Relaxed structures: I4/mmm WSi2(101) on Pm-3m LuPd(111)

6 cells of WSi2(101) on 4 of LuPd(111), with [10-1] along [1-21]; the film is strained by −0.1% and −1.3% in the plane and +0.5% along its normal. The learned potential PET-MAD placed the film on the substrate, for up to three pairs of terminations. DFT then relaxed up to 6 Å on each side of the interface, with the rest of the substrate held and the rest of the film rigid, and the same atoms of each slab alone.

The interface (24 Lu, 24 Pd, 48 Si and 24 W atoms), relaxed in r2SCAN+rVV10:
120
Lattice="0 8.3172 0 -9.6039 0 0 0 0 35.84" pbc="T T F"
Lu -7.216 4.155 6.576
Lu -2.415 4.155 6.576
Lu -4.816 8.314 6.576
Lu -0.013 8.314 6.576
Pd -4.813 2.768 7.596
Pd -0.011 2.768 7.596
Pd -7.214 6.927 7.596
Pd -2.412 6.927 7.596
Lu -7.212 1.383 8.533
Lu -2.41 1.383 8.533
Lu -4.811 5.542 8.533
Lu -0.009 5.542 8.533
Pd -7.21 4.157 9.364
Pd -2.408 4.157 9.364
Pd -4.809 8.316 9.364
Pd -0.007 8.316 9.364
Lu -4.804 2.772 10.489
Lu -0.002 2.772 10.489
Lu -7.205 6.931 10.489
Lu -2.403 6.931 10.489
Pd -7.205 1.386 11.441
Pd -2.403 1.386 11.441
Pd -4.804 5.545 11.441
Pd -0.002 5.545 11.441
Lu -0.095 0.012 12.348
Lu -7.109 4.17 12.347
Lu -2.452 4.135 12.461
Lu -4.75 8.293 12.46
Pd -0.109 2.698 13.415
Pd -7.09 6.856 13.415
Pd -4.854 2.786 13.569
Pd -2.345 6.946 13.573
Lu -7.283 1.355 14.176
Lu -9.519 5.513 14.177
Lu -2.581 1.377 14.627
Lu -4.618 5.535 14.624
Pd -7.264 4.088 15.052
Pd -9.534 8.248 15.051
Pd -5.023 0.154 15.228
Pd -2.175 4.316 15.23
Lu -0.08 2.381 16.617
Lu -7.111 6.541 16.619
Pd -7.52 0.755 16.832
Lu -5.624 2.731 16.799
Pd -9.273 4.913 16.833
Lu -1.564 6.889 16.801
Pd -2.834 2.58 17.22
Pd -4.354 6.738 17.218
Si -5.826 0.235 18.523
Si -2.998 0.326 18.467
Si -1.361 4.393 18.524
Si -4.187 4.484 18.465
Si -9.207 0.219 18.553
Si -7.583 4.377 18.553
W -7.568 1.986 19.518
W -1.23 1.989 19.537
W -9.222 6.144 19.518
W -5.956 6.147 19.536
W -4.376 2.035 19.617
W -2.81 6.194 19.617
Si -9.211 3.74 20.407
Si -5.978 3.774 20.435
Si -7.579 7.899 20.406
Si -1.208 7.932 20.435
Si -2.796 3.795 20.517
Si -4.39 7.954 20.516
Si -9.179 1.38 21.435
Si -7.611 5.538 21.435
Si -6.019 1.387 21.463
Si -2.785 1.388 21.473
Si -4.401 5.547 21.473
Si -1.167 5.545 21.463
W -7.601 3.163 22.477
W -4.402 3.163 22.502
W -1.182 3.157 22.486
W -9.189 7.322 22.477
W -6.004 7.316 22.486
W -2.784 7.321 22.502
Si -7.598 0.781 23.449
Si -1.182 0.778 23.448
Si -9.192 4.94 23.449
Si -6.003 4.937 23.448
Si -4.399 0.779 23.454
Si -2.787 4.938 23.454
Si -9.195 2.569 24.458
Si -5.994 2.569 24.458
Si -2.792 2.569 24.458
Si -7.594 6.727 24.458
Si -4.393 6.727 24.458
Si -1.192 6.727 24.458
W -9.196 0.186 25.422
W -5.994 0.186 25.422
W -2.793 0.186 25.422
W -7.595 4.345 25.422
W -4.394 4.345 25.422
W -1.192 4.345 25.422
Si -7.593 1.96 26.456
Si -4.392 1.96 26.456
Si -1.19 1.96 26.456
Si -9.194 6.118 26.456
Si -5.993 6.118 26.456
Si -2.791 6.118 26.456
Si -9.193 3.74 27.45
Si -5.992 3.74 27.45
Si -2.791 3.74 27.45
Si -7.593 7.899 27.45
Si -4.391 7.899 27.45
Si -1.19 7.899 27.45
W -9.193 1.347 28.349
W -5.992 1.347 28.349
W -2.791 1.347 28.349
W -7.593 5.506 28.349
W -4.391 5.506 28.349
W -1.19 5.506 28.349
Si -7.592 3.103 29.305
Si -4.39 3.103 29.305
Si -1.189 3.103 29.305
Si -9.192 7.261 29.305
Si -5.991 7.261 29.305
Si -2.79 7.261 29.305

The strained slab of I4/mmm WSi2(101) alone (48 Si and 24 W atoms), relaxed in r2SCAN+rVV10:
72
Lattice="0 8.3172 0 -9.6039 0 0 0 0 24" pbc="T T F"
Si -9.193 0.257 6.635
Si -5.992 0.257 6.635
Si -2.79 0.257 6.635
Si -7.592 4.416 6.635
Si -4.391 4.416 6.635
Si -1.19 4.416 6.635
W -7.592 1.998 7.611
W -4.391 1.998 7.611
W -1.19 1.998 7.611
W -9.193 6.157 7.611
W -5.992 6.157 7.611
W -2.79 6.157 7.611
Si -9.193 3.751 8.477
Si -5.992 3.751 8.477
Si -2.79 3.751 8.477
Si -7.592 7.909 8.477
Si -4.391 7.909 8.477
Si -1.19 7.909 8.477
Si -9.193 1.368 9.49
Si -5.992 1.368 9.49
Si -2.79 1.368 9.49
Si -7.592 5.526 9.49
Si -4.391 5.526 9.49
Si -1.19 5.526 9.49
W -7.592 3.151 10.528
W -4.391 3.151 10.528
W -1.19 3.151 10.528
W -9.193 7.309 10.528
W -5.992 7.309 10.528
W -2.79 7.309 10.528
Si -7.592 0.772 11.491
Si -4.391 0.772 11.491
Si -1.19 0.772 11.491
Si -9.193 4.931 11.491
Si -5.992 4.931 11.491
Si -2.79 4.931 11.491
Si -9.193 2.562 12.498
Si -5.991 2.562 12.498
Si -2.79 2.562 12.498
Si -7.592 6.72 12.498
Si -4.391 6.72 12.498
Si -1.189 6.72 12.498
W -9.193 0.179 13.462
W -5.992 0.179 13.462
W -2.791 0.179 13.462
W -7.593 4.338 13.462
W -4.391 4.338 13.462
W -1.19 4.338 13.462
Si -7.591 1.953 14.496
Si -4.39 1.953 14.496
Si -1.188 1.953 14.496
Si -9.192 6.112 14.496
Si -5.99 6.112 14.496
Si -2.789 6.112 14.496
Si -9.191 3.733 15.49
Si -5.99 3.733 15.49
Si -2.788 3.733 15.49
Si -7.59 7.892 15.49
Si -4.389 7.892 15.49
Si -1.188 7.892 15.49
W -9.191 1.341 16.39
W -5.99 1.341 16.39
W -2.788 1.341 16.39
W -7.59 5.499 16.39
W -4.389 5.499 16.39
W -1.188 5.499 16.39
Si -7.589 3.096 17.345
Si -4.388 3.096 17.345
Si -1.187 3.096 17.345
Si -9.19 7.255 17.345
Si -5.989 7.255 17.345
Si -2.787 7.255 17.345

The interface (24 Lu, 24 Pd, 48 Si and 24 W atoms), relaxed in r2SCAN+rVV10:
120
Lattice="0 8.3172 0 -9.6039 0 0 0 0 35.84" pbc="T T F"
Pd -4.81 2.767 6.595
Pd -0.008 2.767 6.595
Pd -7.211 6.926 6.595
Pd -2.409 6.926 6.595
Lu -7.211 1.383 7.137
Lu -2.409 1.383 7.137
Lu -4.81 5.541 7.137
Lu -0.008 5.541 7.137
Pd -7.212 4.157 8.251
Pd -2.41 4.157 8.251
Pd -4.811 8.316 8.251
Pd -0.009 8.316 8.251
Lu -4.81 2.772 9.234
Lu -0.008 2.772 9.234
Lu -7.211 6.931 9.234
Lu -2.409 6.931 9.234
Pd -7.211 1.385 10.073
Pd -2.409 1.385 10.073
Pd -4.81 5.544 10.073
Pd -0.008 5.544 10.073
Lu -4.806 0 11.141
Lu -0.004 0 11.141
Lu -7.206 4.159 11.141
Lu -2.405 4.159 11.141
Pd -0.035 2.67 12.067
Pd -7.173 6.828 12.067
Pd -4.769 2.855 12.272
Pd -2.437 7.015 12.273
Lu -7.13 1.374 12.969
Lu -0.077 5.533 12.97
Lu -2.478 1.413 13.17
Lu -4.728 5.571 13.171
Pd -7.18 4.125 14.027
Pd -0.024 8.284 14.027
Pd -4.774 0.125 14.184
Pd -2.43 4.283 14.184
Lu -0.005 2.699 14.81
Lu -7.199 6.858 14.81
Lu -4.75 2.902 15.352
Lu -2.453 7.061 15.353
Pd -7.288 1.567 15.68
Pd -9.518 5.727 15.681
Pd -2.497 1.422 16.258
Pd -4.707 5.58 16.257
Lu -9.306 0.083 16.994
Lu -1.683 4.122 17.024
Lu -7.499 4.242 16.994
Lu -5.517 8.281 17.024
Si -7.501 1.762 18.397
Si -4.178 1.833 18.425
Si -9.303 5.921 18.397
Si -3.022 5.992 18.425
Si -1.371 1.73 18.506
Si -5.829 5.888 18.505
W -9.227 3.45 19.411
W -7.577 7.609 19.411
W -5.955 3.479 19.483
W -1.245 7.638 19.484
W -2.822 3.511 19.595
W -4.378 7.67 19.595
Si -9.194 1.076 20.32
Si -7.61 5.234 20.32
Si -6.004 1.103 20.368
Si -1.196 5.262 20.368
Si -2.802 1.116 20.461
Si -4.398 5.274 20.46
Si -7.607 2.872 21.359
Si -4.415 2.876 21.438
Si -1.178 2.873 21.406
Si -9.196 7.031 21.359
Si -6.022 7.031 21.405
Si -2.785 7.035 21.438
W -7.605 0.493 22.397
W -4.408 0.499 22.45
W -1.183 0.492 22.424
W -9.198 4.651 22.397
W -6.016 4.651 22.424
W -2.792 4.658 22.45
Si -9.194 2.271 23.38
Si -6.015 2.269 23.386
Si -2.792 2.27 23.395
Si -7.609 6.43 23.38
Si -4.407 6.429 23.395
Si -1.185 6.428 23.386
Si -7.601 4.058 24.393
Si -4.4 4.058 24.393
Si -1.198 4.058 24.393
Si -9.202 8.216 24.393
Si -6 8.216 24.393
Si -2.799 8.216 24.393
W -7.602 1.675 25.356
W -4.401 1.675 25.356
W -1.199 1.675 25.356
W -9.202 5.834 25.356
W -6.001 5.834 25.356
W -2.8 5.834 25.356
Si -9.201 3.449 26.39
Si -5.999 3.449 26.39
Si -2.798 3.449 26.39
Si -7.6 7.608 26.39
Si -4.399 7.608 26.39
Si -1.197 7.608 26.39
Si -9.2 1.071 27.384
Si -5.999 1.071 27.384
Si -2.797 1.071 27.384
Si -7.599 5.229 27.384
Si -4.398 5.229 27.384
Si -1.197 5.229 27.384
W -7.6 2.837 28.284
W -4.398 2.837 28.284
W -1.197 2.837 28.284
W -9.2 6.995 28.284
W -5.999 6.995 28.284
W -2.797 6.995 28.284
Si -7.598 0.433 29.239
Si -4.397 0.433 29.239
Si -1.196 0.433 29.239
Si -9.199 4.592 29.239
Si -5.998 4.592 29.239
Si -2.796 4.592 29.239
